Relaxed surfaces of CoFe5B2 (Pmn21)

Miller indices refer to the conventional cell with roughly a = 6.7 Å, b = 5.4 Å, c = 4.4 Å. A slab's termination, or an adsorbate's site, needn't be the most stable one. Unless it was free, the lattice is the bulk crystal's, which may come from another functional.

A (110) slab (12 B, 6 Co and 30 Fe atoms, net moment 83 μB), relaxed in r2SCAN with the first 16 atoms held:
48
Lattice="4.3507 0 0 0 8.5969 0 0 0 25.7378" pbc="T T F"
Fe 0.652 4.718 11.27
B 1.867 6.429 11.308
Fe 1.689 2.481 11.743
Fe 1.501 8.436 11.721
Fe 3.677 0.937 11.904
Fe 3.864 6.891 11.882
B 4.042 2.943 12.317
Fe 2.827 4.655 12.355
Fe 1.501 6.405 13.357
B 0.306 8.136 13.428
Fe 0.652 1.542 13.828
Co 0.533 4.154 13.82
Co 2.709 0.004 14.005
Fe 2.827 2.616 13.997
B 2.482 4.619 14.397
Fe 3.677 6.35 14.468
Fe 0.598 1.277 7.098
B 1.814 2.956 7.199
Fe 1.618 4.961 7.562
Fe 1.756 7.637 7.628
Fe 3.841 3.497 7.69
Fe 3.812 6.116 7.696
B 4.007 8.137 7.981
Fe 2.782 1.27 8.141
Fe 1.495 3.011 9.207
B 0.308 4.731 9.233
Co 0.518 0.741 9.608
Fe 0.658 6.744 9.632
Co 2.686 5.246 9.735
Fe 2.861 7.831 9.787
B 2.475 1.23 10.198
Fe 3.664 2.957 10.276
B 1.857 1.227 15.512
Fe 0.652 8.103 15.468
Fe 1.48 3.226 15.917
Fe 1.693 5.831 15.993
Fe 3.853 1.693 16.118
Fe 3.703 4.33 16.092
B 4.006 6.336 16.519
Fe 2.8 8.047 16.496
Fe 1.56 1.236 17.582
B 0.355 2.943 17.745
Co 2.611 3.438 17.983
Fe 0.584 4.955 18.036
Co 0.448 7.569 17.985
Fe 2.755 6.144 18.247
B 2.415 8.137 18.487
Fe 3.736 1.19 18.61

A (011) slab (16 B, 8 Co and 40 Fe atoms, net moment 110.2 μB), relaxed in r2SCAN with the first 24 atoms held:
64
Lattice="6.6952 0 0 0 6.9289 0 0 0 27.021" pbc="T T F"
B 3.348 4.824 11.162
B 3.348 1.726 11.656
Fe 1.309 5.659 11.723
Fe 5.386 5.659 11.723
Fe 2.044 3.364 11.87
Fe 4.651 3.364 11.87
B 0 0.351 11.975
B 0 4.222 12.438
Fe 2.039 0.723 12.909
Fe 4.656 0.723 12.909
Fe 0 2.179 13.067
Fe 3.348 5.505 13.179
Co 0 6.307 13.842
Co 3.348 2.658 13.991
Fe 1.304 4.084 14.084
Fe 5.392 4.084 14.084
B 3.348 0.627 14.548
B 3.348 4.458 15.042
Fe 1.309 1.462 15.109
Fe 5.386 1.462 15.109
Fe 2.044 6.096 15.256
Fe 4.651 6.096 15.256
B 0 3.083 15.361
B 0 0.025 15.824
Co 0 0.66 7.246
Fe 1.309 5.584 7.334
Fe 5.387 5.584 7.334
Co 3.348 4.104 7.544
B 3.348 2.121 7.807
B 3.348 5.991 8.129
Fe 1.318 2.888 8.166
Fe 5.377 2.888 8.166
Fe 2.098 0.634 8.504
Fe 4.597 0.634 8.504
B 0 4.5 8.594
B 0 1.529 9.057
Fe 2.026 4.894 9.52
Fe 4.669 4.894 9.52
Fe 0 6.372 9.687
Fe 3.348 2.767 9.809
Co 0 3.518 10.435
Fe 1.307 1.355 10.694
Fe 5.388 1.355 10.694
Co 3.348 6.836 10.656
Fe 2.036 3.452 16.309
Fe 4.659 3.452 16.309
Fe 0 4.923 16.435
Fe 3.348 1.322 16.569
Co 0 2.077 17.166
Co 3.348 5.383 17.328
Fe 1.311 6.829 17.485
Fe 5.384 6.829 17.485
B 3.348 3.332 17.933
B 3.348 0.283 18.394
Fe 1.288 4.216 18.516
Fe 5.408 4.216 18.516
Fe 2.023 1.909 18.75
Fe 4.672 1.909 18.75
B 0 5.781 18.859
B 0 2.739 19.099
Fe 0 0.757 19.558
Fe 2.067 6.22 19.688
Fe 4.628 6.22 19.688
Fe 3.348 4.058 19.831

A (101) slab (12 B, 6 Co and 30 Fe atoms, net moment 83.4 μB), relaxed in r2SCAN with the first 16 atoms held:
48
Lattice="5.3927 0 0 0 7.9847 0 0 0 24.1154" pbc="T T F"
Fe 1.437 3.072 10.718
Fe 3.956 7.064 10.718
Fe 4.99 1.354 10.96
Fe 0.403 5.347 10.96
B 3.422 2.64 11.383
B 1.971 6.632 11.383
Fe 2.281 0.896 11.675
Fe 3.112 4.888 11.675
Fe 4.99 3.549 12.386
Fe 0.403 7.542 12.386
B 0.701 1.79 12.691
B 4.692 5.782 12.691
Fe 2.281 3.082 13.095
Fe 3.112 7.074 13.095
Co 4.163 1.331 13.397
Co 1.23 5.323 13.397
Fe 4 1.45 7.189
Fe 1.393 5.442 7.189
Fe 4.815 3.792 7.399
Fe 0.578 7.784 7.399
B 1.996 1.227 7.632
B 3.397 5.219 7.632
Fe 2.388 3.32 7.959
Fe 3.005 7.312 7.959
Fe 0.438 1.981 8.698
Fe 4.954 5.974 8.698
B 4.671 0.183 9.003
B 0.721 4.175 9.003
Fe 3.093 1.467 9.457
Fe 2.299 5.459 9.457
Co 4.214 3.679 9.814
Co 1.179 7.671 9.814
Fe 1.453 0.763 14.407
Fe 3.939 4.756 14.407
Fe 0.338 2.99 14.548
Fe 5.055 6.983 14.548
B 3.438 0.242 15.038
B 1.954 4.234 15.038
Fe 3.177 2.454 15.33
Fe 2.215 6.446 15.33
Fe 5.019 1.101 16.175
Fe 0.374 5.093 16.175
B 4.685 3.291 16.374
B 0.708 7.283 16.374
Co 1.298 2.873 16.665
Co 4.095 6.865 16.665
Fe 2.24 0.614 16.76
Fe 3.153 4.606 16.76

A (001) slab (12 B, 6 Co and 30 Fe atoms, net moment 82.2 μB), relaxed in r2SCAN with the first 16 atoms held:
48
Lattice="5.3927 0 0 0 6.6952 0 0 0 26.577" pbc="T T F"
B 3.422 3.348 11.421
Co 1.23 0 11.648
Fe 4.99 2.039 11.766
Fe 4.99 4.656 11.766
Fe 2.281 2.044 12.616
Fe 2.281 4.651 12.616
Fe 3.956 0 12.803
B 0.701 3.348 12.981
B 1.971 0 13.596
Co 4.163 3.348 13.823
Fe 0.403 1.309 13.942
Fe 0.403 5.386 13.942
Fe 3.112 1.304 14.791
Fe 3.112 5.392 14.791
Fe 1.437 3.348 14.978
B 4.692 0 15.156
B 3.517 3.348 7.332
Co 1.033 0 7.499
Fe 4.96 1.982 7.462
Fe 4.96 4.713 7.462
Fe 2.304 2.013 8.153
Fe 2.304 4.682 8.153
Fe 3.986 0 8.494
B 0.738 3.348 8.616
B 2.009 0 9.222
Co 4.155 3.348 9.469
Fe 0.421 1.333 9.598
Fe 0.421 5.362 9.598
Fe 3.099 1.31 10.454
Fe 3.099 5.385 10.454
Fe 1.436 3.348 10.635
B 4.694 0 10.796
B 3.421 3.348 15.782
Co 1.235 0 16.002
Fe 5.005 2.026 16.125
Fe 5.005 4.669 16.125
Fe 2.251 2.031 16.963
Fe 2.251 4.664 16.963
Fe 3.941 0 17.125
B 0.668 3.348 17.406
B 1.932 0 17.968
Co 4.098 3.348 18.059
Fe 0.406 1.34 18.425
Fe 0.406 5.355 18.425
Fe 3.186 1.357 19.044
Fe 3.186 5.338 19.044
Fe 1.683 3.348 19.23
B 4.625 0 19.3

A (100) slab (8 B, 4 Co and 20 Fe atoms, net moment 55.7 μB), relaxed in r2SCAN:
32
Lattice="4.3507 0 0 0 5.3927 0 0 0 26.8006" pbc="T T F"
Fe 2.699 0.449 7.213
Fe 3.88 2.939 7.259
Co 0.607 1.152 8.321
Fe 1.649 3.975 8.353
B 4.025 4.701 8.362
B 2.439 2.021 8.454
Fe 2.838 0.397 9.713
Fe 3.686 3.108 9.703
Fe 1.485 2.276 10.418
Fe 0.66 4.984 10.393
B 1.849 0.701 11.728
Fe 3.852 1.435 11.741
B 0.309 3.424 11.727
Co 2.688 4.152 11.732
Fe 1.5 2.279 13.029
Fe 0.641 4.986 13.03
Fe 2.816 0.406 13.771
Fe 3.676 3.114 13.772
Co 0.512 1.24 15.068
B 2.484 1.969 15.073
Fe 1.677 3.958 15.059
B 4.025 4.692 15.073
Fe 2.835 0.409 16.407
Fe 3.661 3.117 16.383
Fe 1.51 2.285 17.098
Fe 0.663 4.996 17.088
B 0.263 3.372 18.346
B 1.85 0.691 18.439
Fe 3.824 1.418 18.447
Co 2.782 4.24 18.479
Fe 1.704 2.454 19.542
Fe 0.524 4.944 19.587

A (111) slab (16 B, 8 Co and 40 Fe atoms, net moment 110.5 μB), relaxed in r2SCAN with the first 26 atoms held:
64
Lattice="6.9289 0 0 2.7319 7.5028 0 0 0 26.0263" pbc="T T F"
Fe 8.938 5.569 10.821
B 6.578 0.307 10.908
Co 7.003 3.913 11.196
B 2.707 0.098 11.321
Fe 1.27 1.589 11.273
Fe 3.565 2.178 11.736
B 2.105 3.661 11.693
Fe 7.482 7.317 11.882
B 5.203 3.438 12.134
Fe 5.577 5.694 12.202
Co 3.354 6.967 12.574
Fe 6.206 1.705 12.662
Fe 3.565 4.505 12.913
Fe 8.199 5.228 13.113
Fe 2.845 0.518 13.378
Fe 1.424 2.751 13.493
Fe 6.206 4.041 13.843
B 6.578 6.282 13.929
Co 4.271 2.384 14.218
Fe 5.467 0.061 14.295
B 2.707 6.073 14.342
B 6.302 2.133 14.714
Fe 0.833 0.65 14.758
Fe 4.75 5.789 14.904
B 2.471 1.91 15.156
Fe 2.845 4.166 15.223
Fe 4.09 0.748 7.346
Fe 1.498 3.584 7.405
Fe 6.773 5.786 7.526
Fe 4.691 7.142 7.787
B 2.371 1.796 7.954
Fe 4.06 3.132 8.216
B 5.616 1.784 8.273
Co 2.882 5.372 8.318
B 4.899 5.134 8.479
Fe 6.372 3.69 8.74
Fe 0.579 1.375 8.984
Fe 8.385 7.258 9.041
B 7.969 5.006 9.073
Co 3.347 0.984 9.607
Fe 2.054 3.245 9.64
Fe 6.319 6.025 9.869
Fe 4.016 6.745 10.055
Fe 5.552 2.027 10.383
Fe 4.268 4.286 10.411
Co 7.451 5.433 15.647
Fe 3.502 0.188 15.663
Fe 7.748 3.002 15.959
Fe 5.449 3.718 16.101
Fe 2.783 6.486 16.389
Fe 5.617 1.263 16.512
B 3.829 4.766 16.917
Fe 3.387 2.487 16.998
Co 1.546 0.874 17.09
Fe 5.417 6.086 17.321
B 6.84 4.599 17.596
B 3.506 0.498 17.74
Fe 1.969 4.363 17.744
Fe 7.747 6.601 17.795
B 6.716 0.398 18.13
Fe 7.077 2.576 18.225
Co 4.951 3.915 18.371
Fe 3.418 6.122 18.659
Fe 4.973 1.485 18.785

A (021) slab (20 B, 10 Co and 50 Fe atoms, net moment 139.1 μB), relaxed in r2SCAN with the first 28 atoms held:
80
Lattice="6.6952 0 0 0 10.237 0 0 0 25.2385" pbc="T T F"
Co 3.348 9.489 10.709
Fe 2.044 2.915 10.766
Fe 4.651 2.915 10.766
B 0 3.912 11.018
B 3.348 1.299 11.106
Fe 3.348 5.368 11.293
Co 0 6.344 11.654
B 0 0.107 11.861
B 3.348 7.756 11.906
Fe 1.309 8.73 12.16
Fe 5.386 8.73 12.16
Fe 0 2.192 12.288
Fe 2.039 0.766 12.62
Fe 4.656 0.766 12.62
Fe 1.304 4.327 12.617
Fe 5.392 4.327 12.617
Co 3.348 2.95 13.001
Fe 2.044 6.613 13.057
Fe 4.651 6.613 13.057
B 0 7.61 13.31
B 3.348 4.997 13.398
Fe 3.348 9.066 13.585
Co 0 10.042 13.946
B 3.348 1.218 14.198
B 0 3.805 14.153
Fe 1.309 2.191 14.452
Fe 5.386 2.191 14.452
Fe 0 5.891 14.58
Co 0 9.011 7.268
B 0 2.993 7.367
B 3.348 0.437 7.48
Fe 1.335 1.337 7.537
Fe 5.36 1.337 7.537
Fe 0 5.054 7.827
Fe 1.97 3.631 8.021
Fe 4.725 3.631 8.021
Fe 1.346 7.146 7.971
Fe 5.349 7.146 7.971
Fe 2.083 9.45 8.479
Fe 4.612 9.45 8.479
Co 3.348 5.795 8.614
B 0 0.215 8.7
B 3.348 7.84 8.683
Fe 3.348 1.774 8.981
Co 0 2.565 9.398
B 0 6.636 9.538
B 3.348 4.018 9.605
Fe 1.322 5.031 9.879
Fe 5.373 5.031 9.879
Fe 0 8.726 9.978
Fe 1.305 0.634 10.315
Fe 5.39 0.634 10.315
Fe 2.047 7.338 10.3
Fe 4.648 7.338 10.3
Fe 2.041 4.479 14.926
Fe 4.655 4.479 14.926
Fe 1.305 7.99 14.942
Fe 5.39 7.99 14.942
Fe 2.028 0.087 15.339
Fe 4.668 0.087 15.339
Co 3.348 6.678 15.364
B 0 1.103 15.614
B 3.348 8.721 15.703
Fe 3.348 2.574 15.872
Co 0 3.329 16.262
B 3.348 4.898 16.513
B 0 7.476 16.576
Fe 0 9.54 16.632
Fe 1.284 5.893 16.787
Fe 5.411 5.893 16.787
Fe 1.37 1.473 17.225
Fe 5.325 1.473 17.225
Fe 2.022 8.243 17.273
Fe 4.674 8.243 17.273
Co 3.348 0.071 17.351
Fe 2.027 3.759 17.697
Fe 4.668 3.759 17.697
B 0 4.653 17.723
B 3.348 2.089 17.935
Fe 3.348 6.234 18.086

A (211) slab (20 B, 10 Co and 50 Fe atoms, net moment 137.2 μB), relaxed in r2SCAN with the first 32 atoms held:
80
Lattice="6.9289 0 0 -1.4652 9.5231 0 0 0 25.8191" pbc="T T F"
Fe 1.27 4.45 10.723
Co 3.354 6.271 10.763
Fe -0.632 9.111 10.83
Co 4.271 1.404 10.868
Fe 6.206 3.093 11.038
B 6.302 1.008 11.259
B 2.471 0.656 11.607
Fe 2.009 8.368 11.557
B -0.351 5.191 11.831
Fe 5.577 7.015 11.861
B 2.707 4.862 12.157
Fe 2.845 2.774 12.387
Fe 4.75 4.414 12.599
Fe 1.27 6.291 12.585
Fe 0.833 1.421 12.684
Fe 4.156 9.096 12.678
Fe 5.467 2.042 13.104
Co 0.622 3.863 13.144
Fe 3.565 6.703 13.211
Co 0.074 8.519 13.249
Fe 3.474 0.685 13.419
B 2.105 8.123 13.64
Fe -0.723 5.96 13.938
B 5.203 7.771 13.988
B 3.846 2.783 14.212
Fe 2.845 4.607 14.241
B -0.025 2.454 14.537
Fe 0.113 0.366 14.768
Fe 2.018 2.006 14.98
Fe 5.467 3.883 14.965
Fe 1.424 6.688 15.058
Fe 3.565 8.536 15.065
Fe 5.663 2.303 7.187
B 6.54 0.488 7.302
B 2.684 0.212 7.559
Fe 1.397 7.672 7.6
Fe 1.25 1.631 7.789
Fe 3.301 9.242 7.922
Fe 4.061 4.402 7.994
Fe -0.523 6.128 8.008
Co -0.747 8.717 8.323
Fe 3.593 1.953 8.431
Fe 4.048 6.877 8.353
B 2.112 3.42 8.649
Co 0.074 3.768 8.58
Fe 1.934 5.522 8.618
Fe 6.21 1.286 9.23
B 5.178 3.075 9.244
B 2.405 7.576 9.418
Fe 1.391 9.388 9.541
B 5.478 7.316 9.764
Fe 5.513 5.19 10
Fe 1.504 1.991 10.241
Fe 0.569 6.833 10.218
Fe 4.004 8.703 10.222
Fe 3.511 3.783 10.277
Fe 1.314 9.199 15.478
Co 4.719 1.429 15.568
Fe 0.822 4.278 15.597
Co 4.253 6.092 15.684
Fe -0.702 7.795 15.835
B -0.64 5.686 16.039
Fe 3.5 3.581 16.28
B 2.433 5.371 16.408
B 1.136 0.39 16.546
Fe 0.05 2.145 16.552
B 4.143 0.025 17.174
Fe 2.86 7.432 17.173
Fe 4.725 9.223 17.203
Fe 2.713 1.505 17.388
Fe 5.629 4.282 17.529
Fe 0.777 6.073 17.515
Co 0.729 8.573 17.68
Co 1.538 3.679 17.842
Fe 5.318 6.818 17.831
Fe 5.056 1.851 18
Fe 3.373 5.279 18.248
B 3.618 3.237 18.282
B -0.166 2.869 18.498
Fe 0.689 1.06 18.618

A (010) slab (8 B, 4 Co and 20 Fe atoms, net moment 56.2 μB), relaxed in r2SCAN with the first 14 atoms held:
32
Lattice="4.3507 0 0 0 6.6952 0 0 0 25.1327" pbc="T T F"
B 4.042 0 10.532
Fe 0.652 2.039 10.83
Fe 0.652 4.656 10.83
Fe 2.827 1.309 11.636
Fe 2.827 5.386 11.636
B 1.867 3.348 11.934
Co 0.533 0 12.463
Fe 3.864 3.348 12.67
B 2.482 0 13.204
Fe 1.501 2.044 13.514
Fe 1.501 4.651 13.514
Fe 3.677 1.304 14.345
Fe 3.677 5.392 14.345
B 0.306 3.348 14.655
Co 0.467 0 7.377
B 2.555 0 7.731
Fe 1.569 2.001 8.172
Fe 1.569 4.694 8.172
Fe 3.714 1.309 8.949
Fe 3.714 5.386 8.949
B 0.275 3.348 9.168
Fe 1.701 0 9.781
Co 2.633 3.348 9.958
Fe 1.71 0 15.21
Co 2.652 3.348 15.358
B 4.047 0 15.997
Fe 0.653 2.037 16.214
Fe 0.653 4.658 16.214
Fe 2.794 1.349 17.01
Fe 2.794 5.346 17.01
B 1.902 3.348 17.354
Fe 3.954 3.348 17.891

A (201) slab (16 B, 8 Co and 40 Fe atoms, net moment 111.2 μB), relaxed in r2SCAN with the first 24 atoms held:
64
Lattice="5.3927 0 0 0 10.9792 0 0 0 24.6879" pbc="T T F"
Fe 4.99 5.771 10.471
B 1.971 9.012 10.55
Co 4.163 3.343 10.688
Fe 4.99 0.727 11.05
Fe 2.281 5.095 10.985
Fe 1.437 2.427 11.393
B 4.692 7.776 11.501
Fe 2.281 0.057 11.572
Fe 0.403 9.537 11.798
B 3.422 1.799 11.876
Co 1.23 7.108 12.015
Fe 3.112 8.86 12.312
Fe 0.403 4.492 12.376
Fe 3.956 6.193 12.719
B 0.701 0.562 12.828
Fe 3.112 3.822 12.898
Fe 4.99 2.323 13.124
B 1.971 5.564 13.203
Co 4.163 10.874 13.341
Fe 2.281 1.647 13.638
Fe 4.99 8.258 13.703
Fe 1.437 9.958 14.046
B 4.692 4.328 14.154
Fe 2.281 7.588 14.225
Fe 0.618 0.417 7.151
Fe 4.036 2.045 7.546
Fe 3.029 10.795 7.62
B 0.637 7.493 7.694
Fe 4.952 9.232 7.788
B 2.014 1.705 7.864
Co 4.254 6.776 8.158
Fe 2.302 8.564 8.216
Fe 4.898 4.271 8.376
B 4.717 0.277 8.822
Fe 2.353 3.566 8.833
Fe 1.405 5.94 8.751
Fe 0.444 2.078 9.118
B 3.376 5.311 9.275
Co 1.172 10.48 9.39
Fe 3.098 1.324 9.675
Fe 0.387 7.978 9.739
Fe 3.914 9.676 10.011
B 0.733 4.021 10.115
Fe 3.098 7.295 10.226
Fe 0.401 6.074 14.493
B 3.452 9.327 14.563
Co 1.197 3.631 14.687
Fe 3.09 5.366 14.947
Fe 0.336 1.055 14.975
Fe 3.914 2.8 15.383
B 0.694 8.087 15.438
Fe 3.151 0.3 15.547
B 1.952 2.095 15.839
Co 4.116 7.425 15.925
Fe 5.006 9.78 15.908
Fe 2.272 9.126 16.345
Fe 5.05 4.812 16.436
Fe 1.555 6.631 16.633
B 4.681 0.763 16.801
Fe 2.248 4.151 16.854
Co 1.31 0.341 16.971
B 3.401 5.865 16.982
Fe 0.342 2.562 17.136
Fe 3.164 1.923 17.546

A (210) slab (16 B, 8 Co and 40 Fe atoms, net moment 111.6 μB), relaxed in r2SCAN:
64
Lattice="4.3507 0 0 0 12.6945 0 0 0 25.3257" pbc="T T F"
Fe 1.601 12.598 7.352
Fe 3.594 6.79 7.513
B 1.841 10.556 7.467
Fe 3.943 11.047 7.766
Co 0.408 4.581 7.904
Fe 0.679 8.839 7.885
B 2.478 5.117 8.042
Fe 2.729 3.127 8.251
Fe 0.595 1.999 8.498
Fe 2.84 9.173 8.838
B 0.241 0.006 8.874
Fe 1.636 6.857 8.966
Co 2.783 0.815 9.161
B 4.012 7.517 9.404
Fe 1.535 11.145 9.377
Fe 3.642 5.494 9.77
Fe 1.537 4.375 9.948
B 1.862 2.349 10.188
Co 0.572 9.133 10.428
Fe 3.692 11.43 10.399
Fe 3.879 3.005 10.518
Fe 0.656 0.735 10.75
B 2.503 9.782 10.852
Fe 2.827 7.772 11.091
Fe 0.681 6.695 11.296
B 0.325 4.667 11.63
Fe 2.833 1.027 11.764
Co 2.721 5.305 12.024
Fe 1.705 11.467 11.959
Fe 1.518 3.019 12.134
B 4.051 12.092 12.321
Fe 3.694 10.067 12.581
Fe 1.518 8.975 12.745
B 1.876 6.95 13.005
Fe 3.694 3.328 13.191
Co 0.546 1.042 13.302
Fe 3.88 7.575 13.367
Fe 0.658 5.321 13.561
B 2.5 1.68 13.696
Fe 2.857 12.347 14.03
Fe 0.652 11.27 14.235
B 0.328 9.259 14.474
Fe 2.831 5.613 14.575
Fe 1.704 3.342 14.808
Fe 1.516 7.612 14.927
Co 2.747 9.908 14.898
B 4.038 3.998 15.138
Fe 3.712 1.972 15.378
Fe 1.466 0.853 15.556
Fe 3.711 7.897 15.949
B 1.837 11.525 15.921
Co 0.608 5.532 16.165
Fe 3.811 12.185 16.359
B 2.416 6.341 16.451
Fe 0.665 9.869 16.487
Fe 2.77 4.349 16.827
Fe 0.554 3.221 17.075
B 0.303 1.231 17.284
Co 2.584 1.766 17.422
Fe 2.854 10.203 17.441
Fe 1.767 7.995 17.56
Fe 1.418 12.251 17.813
B 4.016 8.486 17.858
Fe 3.777 6.444 17.973

A (120) slab (20 B, 10 Co and 50 Fe atoms, net moment 140.1 μB), relaxed in r2SCAN:
80
Lattice="4.3507 0 0 0 14.4356 0 0 0 26.1706" pbc="T T F"
Fe 2.635 11.265 7.126
Fe 3.566 3.907 7.217
Fe 1.76 5.689 7.498
Fe 1.557 0.653 7.603
Fe 0.629 7.899 7.593
Co 0.486 12.782 7.602
B 3.998 5.921 7.882
B 2.568 13.153 7.93
B 1.891 9.526 8.131
B 0.27 2.261 8.165
Fe 3.73 0.324 8.577
Fe 2.843 7.591 8.573
Fe 3.929 9.913 8.696
Co 2.601 2.53 8.82
Fe 0.645 4.118 9.042
Fe 1.567 11.344 9.159
Fe 2.851 5.134 9.535
Fe 3.681 12.36 9.601
Co 0.561 6.615 9.785
Fe 1.688 13.904 9.846
Fe 0.624 1.727 10.12
Fe 1.524 8.96 10.075
B 2.496 6.942 10.512
B 1.863 3.359 10.609
B 0.295 10.579 10.627
B 4.036 14.16 10.562
Fe 2.827 1.346 11.119
Fe 3.694 8.569 11.072
Fe 3.88 3.651 11.278
Co 2.74 10.872 11.366
Fe 1.518 5.169 11.567
Fe 0.667 12.386 11.612
Fe 3.7 6.174 12.049
Fe 2.823 13.362 12.084
Co 0.481 0.451 12.395
Fe 1.711 7.678 12.366
Fe 1.517 2.751 12.573
Fe 0.645 9.967 12.58
B 4.047 7.968 13.03
B 2.472 0.723 13.056
B 0.297 4.397 13.114
B 1.872 11.588 13.141
Fe 3.692 2.369 13.598
Fe 2.82 9.588 13.591
Co 2.656 4.668 13.776
Fe 3.886 11.877 13.805
Fe 0.647 6.193 14.087
Fe 1.525 13.381 14.121
Fe 2.842 7.169 14.559
Fe 3.693 14.386 14.603
Co 0.564 8.683 14.804
Fe 1.705 1.469 14.893
Fe 0.652 3.774 15.051
Fe 1.519 10.986 15.099
B 2.47 8.976 15.543
B 4.039 1.761 15.562
B 1.861 5.395 15.609
B 0.321 12.614 15.658
Fe 2.799 3.393 16.05
Fe 3.699 10.596 16.095
Fe 3.864 5.651 16.324
Co 2.737 12.941 16.386
Fe 1.505 7.196 16.57
Fe 0.675 14.422 16.636
Fe 3.743 8.211 17.011
Fe 2.821 1.002 17.129
Co 0.425 2.59 17.351
Fe 1.754 9.643 17.475
Fe 1.554 4.796 17.594
Fe 0.667 11.964 17.597
B 2.445 2.858 18.006
B 4.066 10.03 18.04
B 0.393 6.402 18.241
B 1.823 13.635 18.288
Fe 3.733 4.467 18.567
Co 2.661 6.774 18.568
Fe 2.804 11.656 18.577
Fe 3.936 13.866 18.672
Fe 1.39 1.213 18.953
Fe 0.459 8.29 19.045
